Relaxed surfaces of Cd2Sn2SbAs3 (C2)

Miller indices refer to the conventional cell with roughly a = 13.8 Å, b = 6.3 Å, c = 6.3 Å, beta = 116.6°. A slab's termination, or an adsorbate's site, needn't be the most stable one. Unless it was free, the lattice is the bulk crystal's, which may come from another functional.

A (100) slab (18 As, 12 Cd, 6 Sb and 12 Sn atoms), relaxed in r2SCAN+rVV10 with the first 28 atoms held:
48
Lattice="6.2392 0 0 0 12.4018 0 0 0 32.673" pbc="T T F"
Sn 1.543 0.143 11.729
Cd 4.804 3.1 11.682
Sn 1.543 6.344 11.729
Cd 4.804 9.301 11.682
As 0.058 1.633 13.288
Sb 3.178 4.706 13.288
As 0.058 7.834 13.288
Sb 3.178 10.907 13.288
Sn 4.812 0.143 14.846
Sn 4.812 6.344 14.846
Cd 1.551 3.1 14.894
Cd 1.551 9.301 14.894
As 3.248 1.643 16.338
As 0.046 4.744 16.335
As 3.248 7.844 16.338
As 0.046 10.944 16.335
Cd 1.742 0 17.779
Sn 4.721 3.243 17.827
Cd 1.742 6.201 17.779
Sn 4.721 9.444 17.827
Sb 0.116 1.606 19.385
As 3.235 4.734 19.385
Sb 0.116 7.807 19.385
As 3.235 10.935 19.385
Sn 1.75 3.243 20.944
Sn 1.75 9.444 20.944
Cd 4.729 0 20.991
Cd 4.729 6.201 20.991
Sb 5.656 8.525 7.001
As 3.655 10.323 7.118
Sn 1.668 9.384 8.638
Cd 5.1 6.619 8.944
Sn 2.505 3.939 9.047
Cd 4.379 11.96 9.001
As 3.094 1.602 10.131
As 0.176 4.675 10.185
As 3.076 7.789 10.232
As 0.199 10.904 10.255
As 0.217 4.688 22.441
As 3.094 7.804 22.418
As 3.118 1.574 22.488
As 0.199 10.902 22.542
Sn 0.787 0.839 23.625
Cd 4.433 3.518 23.731
Cd 5.152 8.86 23.672
Sn 1.623 6.285 24.035
As 5.875 7.223 25.557
Sb 3.875 5.426 25.672

A (001) slab (18 As, 12 Cd, 6 Sb and 12 Sn atoms), relaxed in r2SCAN+rVV10 with the first 22 atoms held:
48
Lattice="7.4945 0 0 2.364 11.2908 0 0 0 31.1075" pbc="T T F"
Cd 0.578 0.262 12.033
Cd 5.507 5.908 12.033
Sb 1.885 2.62 12.766
Sb 6.814 8.266 12.766
Cd 4.52 2.054 13.498
Cd 1.955 7.699 13.498
As 5.628 4.362 14.197
As 3.063 10.008 14.197
Sn 8.101 3.838 14.926
Sn 5.536 9.484 14.926
As 4.43 0.402 15.554
As 1.865 6.047 15.554
Sn 4.357 5.542 16.182
Sn 9.286 11.188 16.182
As 0.659 2.104 16.911
As 5.588 7.75 16.911
Cd 3.127 1.421 17.609
Cd 8.056 7.066 17.609
Sb 4.433 3.778 18.342
Sb 9.363 9.424 18.342
Cd 7.069 3.212 19.074
Cd 4.503 8.857 19.074
Sb 3.807 6.049 7.353
As 7.874 8.95 8.418
Cd 6.362 6.763 8.487
Cd 1.999 1.478 8.693
As 3.497 3.7 8.766
Sn 6.045 2.433 9.059
Sn 2.786 8.096 9.17
As 4.196 10.417 9.879
As 6.913 4.75 10.082
Sn 6.788 10.036 10.565
Sn 1.916 4.561 10.763
As 5.576 0.998 11.29
As 3.108 6.76 11.408
As 8.213 5.536 19.69
As 5.42 11.241 19.813
Sn 7.887 10.65 20.428
Sn 3.118 4.944 20.494
As 6.9 1.489 21.101
As 4.674 7.039 21.111
Sn 7.248 6.614 21.86
Sn 1.815 0.707 22.122
Cd 2.908 8.478 22.262
As 2.791 3.34 22.582
As 7.944 9.086 22.601
Cd 5.829 3.234 22.777
Sb 8.164 4.663 23.808

A (20-1) slab (9 As, 6 Cd, 3 Sb and 6 Sn atoms), relaxed in r2SCAN+rVV10 with the first 10 atoms held:
24
Lattice="6.2009 0 0 3.1004 6.8759 0 0 0 30.1422" pbc="T T F"
As 7.658 5.62 11.886
Cd 6.201 3.556 12.723
As 1.467 1.442 13.305
Cd 3.101 6.203 13.888
As 4.558 4.139 14.724
Sn 2.957 2.138 15.343
Sb 4.595 0 16.072
Sn 6.058 4.738 16.801
As 1.457 2.737 17.419
Cd 6.201 0.673 18.256
As 8.134 4.384 7.371
Cd 6.24 5.911 7.955
Cd 6.612 2.641 8.577
As 1.343 0.239 9.252
Sn 2.87 5.027 9.763
Sb 4.591 2.918 10.462
Sn 2.982 0.758 11.305
As 4.634 5.438 18.801
Cd 2.978 3.509 19.486
As 4.38 1.36 20.156
Sn 6.177 6.046 20.871
Sn 6.563 1.767 21.505
Sb 2.116 4.484 21.972
As 4.078 6.316 22.559

A (110) slab (9 As, 6 Cd, 3 Sb and 6 Sn atoms), relaxed in r2SCAN+rVV10 with the first 10 atoms held:
24
Lattice="6.2392 0 0 -3.0617 6.8406 0 0 0 30.2585" pbc="T T F"
Sb 3.178 1.947 12.014
Cd 1.742 6.629 12.717
As 0.046 4.681 13.362
Cd 1.551 2.651 14.173
As 0.058 0.555 14.753
Sn -1.518 5.33 15.375
As 3.248 3.278 16.126
Sn 4.812 1.269 16.788
Sb 0.116 5.978 17.541
Cd 1.742 3.818 18.245
As 2.714 0.553 7.522
Cd 4.501 2.23 8.047
Cd 1.296 5.827 8.84
As 0.17 3.42 9.201
Sn 1.606 1.251 9.814
As 3.255 6.071 10.555
Sn -1.4 4.065 11.27
As -0.028 1.902 18.838
Cd -1.546 6.795 19.673
As 3.358 4.596 20.284
Sn 4.628 2.386 20.943
Sn 1.104 4.994 21.506
As 2.647 0.834 21.887
Sb 0.691 2.478 22.776

A (010) slab (12 As, 8 Cd, 4 Sb and 8 Sn atoms), relaxed in r2SCAN+rVV10 with the first 12 atoms held:
32
Lattice="6.2392 0 0 0.1159 12.1953 0 0 0 26.7818" pbc="T T F"
As 3.108 3.048 11.747
As 3.248 9.148 11.747
Sb 0 0 11.785
As 0.058 6.098 11.757
Sn 1.543 4.539 13.248
Sn 4.812 7.656 13.248
Cd 4.613 1.606 13.391
Cd 1.742 10.589 13.391
As 0.07 3.05 14.848
As 6.285 9.145 14.848
As 3.12 0 14.858
Sb 3.178 6.098 14.885
As 1.404 3.291 8.318
Cd 1.712 10.444 8.36
As 6.135 8.714 8.558
As 3.586 12.152 8.593
Cd 5.721 4.373 9.618
Sb 3.043 4.865 9.711
Sn 1.815 1.387 10.105
Sn 4.899 10.432 10.138
Cd 1.622 7.637 10.318
Sn 1.571 1.516 16.361
Sn 4.744 10.597 16.403
Cd 4.943 4.568 16.459
Cd 1.545 7.796 16.488
As 2.942 3.287 17.797
As 0.15 6.152 18.04
As 3.133 9.297 18.062
Sb 0.417 11.874 18.146
Cd 4.612 1.54 18.474
Sn 4.015 6.944 18.729
Sn 1.876 4.917 19.731
